Relaxed crystal structures

Nd3NSe3 (Pnma), relaxed in r2SCAN+rVV10:
{"group": "Pnma", "cell": {"a": 12.805, "b": 4.114, "c": 13.441}, "sites": [["Nd", "4c", 0.0399, 0.25, 0.1524], ["Nd", "4c", 0.0727, 0.25, 0.6305], ["Nd", "4c", 0.2118, 0.25, 0.8631], ["N", "4c", 0.0432, 0.25, 0.7967], ["Se", "4c", 0.0913, 0.25, 0.3926], ["Se", "4c", 0.2728, 0.25, 0.1908], ["Se", "4c", 0.3675, 0.25, 0.4974]]}

BaNd2S4 (I-42d), relaxed in r2SCAN+rVV10:
{"group": "I-42d", "cell": {"a": 8.817, "c": 8.799}, "sites": [["Ba", "4a", 0, 0, 0], ["Nd", "8d", 0.3766, 0.25, 0.125], ["S", "16e", 0.0774, 0.3315, 0.9362]]}

BaNd2S4 (Pnma), relaxed in r2SCAN:
{"group": "Pnma", "cell": {"a": 12.361, "b": 4.197, "c": 14.935}, "sites": [["Ba", "4c", 0.2478, 0.25, 0.1586], ["Nd", "4c", 0.0748, 0.25, 0.8949], ["Nd", "4c", 0.0797, 0.25, 0.3933], ["S", "4c", 0.0762, 0.25, 0.5809], ["S", "4c", 0.2874, 0.25, 0.824], ["S", "4c", 0.3668, 0.25, 0.5203], ["S", "4c", 0.4856, 0.25, 0.2823]]}

NaNd5Se8 (I-4), relaxed in r2SCAN+rVV10:
{"group": "I-4", "cell": {"a": 8.901, "c": 8.925}, "sites": [["Na", "2a", 0, 0, 0], ["Nd", "2c", 0, 0.5, 0.25], ["Nd", "8g", 0.1292, 0.2532, 0.6282], ["Se", "8g", 0.0741, 0.1795, 0.3097], ["Se", "8g", 0.0746, 0.3243, 0.9516]]}

Nd5AgSe8 (I-4), relaxed in r2SCAN+rVV10:
{"group": "I-4", "cell": {"a": 8.849, "c": 8.968}, "sites": [["Ag", "2a", 0, 0, 0], ["Nd", "2c", 0, 0.5, 0.25], ["Nd", "8g", 0.1302, 0.2518, 0.6312], ["Se", "8g", 0.0695, 0.3182, 0.9539], ["Se", "8g", 0.0765, 0.1811, 0.3139]]}

SrNd2Se4 (I-42d), relaxed in r2SCAN+rVV10:
{"group": "I-42d", "cell": {"a": 9.017, "c": 8.998}, "sites": [["Sr", "4a", 0, 0, 0], ["Nd", "8d", 0.3728, 0.25, 0.125], ["Se", "16e", 0.0755, 0.1736, 0.3074]]}
